Relaxed surfaces of MoAlGa (Cmcm)

Miller indices refer to the conventional cell with roughly a = 3.6 Å, b = 13.6 Å, c = 3.6 Å. A slab's termination, or an adsorbate's site, needn't be the most stable one. Unless it was free, the lattice is the bulk crystal's, which may come from another functional.

A (010) slab (4 Al, 4 Ga and 4 Mo atoms), relaxed in r2SCAN+rVV10:
12
Lattice="3.6157 0 0 0 3.677 0 0 0 26.2183" pbc="T T F"
Al 0 0.919 7.288
Mo 1.808 2.758 7.74
Ga 1.808 0.919 9.735
Ga 0 2.758 9.732
Mo 0 0.919 11.812
Al 1.808 2.758 12.206
Al 1.808 0.919 14.012
Mo 0 2.758 14.406
Ga 0 0.919 16.486
Ga 1.808 2.758 16.483
Mo 1.808 0.919 18.479
Al 0 2.758 18.93

A (010) slab with H added as an adsorbate (8 Al, 8 Ga, 1 H and 8 Mo atoms), relaxed in r2SCAN+rVV10 with the first 16 atoms held:
25
Lattice="3.6157 3.677 0 -3.6157 3.677 0 0 0 26.2183" pbc="T T F"
Al 0 0.919 6.038
Al 0 4.596 6.038
Mo -1.808 2.758 6.49
Mo 1.808 2.758 6.49
Ga 0 2.758 8.482
Ga -1.808 4.596 8.485
Ga 1.808 4.596 8.485
Ga 0 6.435 8.482
Mo 0 0.919 10.562
Mo 0 4.596 10.562
Al -1.808 2.758 10.956
Al 1.808 2.758 10.956
Al -1.808 4.596 12.762
Al 1.808 4.596 12.762
Mo 0 2.758 13.156
Mo 0 6.435 13.156
Ga -0.005 0.918 15.254
Ga -1.808 2.753 15.259
Ga 1.808 2.762 15.258
Ga 0.005 4.595 15.254
Mo 1.808 4.595 17.211
Mo -1.808 4.596 17.275
Al 0 2.758 17.767
Al 0 6.435 17.767
H -1.808 4.597 19.02

A (010) slab with H added as an adsorbate (8 Al, 8 Ga, 1 H and 8 Mo atoms), relaxed in r2SCAN+rVV10 with the first 16 atoms held:
25
Lattice="3.6157 3.677 0 -3.6157 3.677 0 0 0 26.2183" pbc="T T F"
Al 0 0.919 6.038
Al 0 4.596 6.038
Mo -1.808 2.758 6.49
Mo 1.808 2.758 6.49
Ga 0 2.758 8.482
Ga -1.808 4.596 8.485
Ga 1.808 4.596 8.485
Ga 0 6.435 8.482
Mo 0 0.919 10.562
Mo 0 4.596 10.562
Al -1.808 2.758 10.956
Al 1.808 2.758 10.956
Al -1.808 4.596 12.762
Al 1.808 4.596 12.762
Mo 0 2.758 13.156
Mo 0 6.435 13.156
Ga 0 0.919 15.209
Ga -1.808 2.758 15.22
Ga 1.808 2.758 15.22
Ga 0 4.596 15.219
Mo -1.877 4.596 17.236
Mo 1.877 4.596 17.236
Al 0 2.874 17.724
Al 0 6.319 17.724
H 0 0.919 18.233
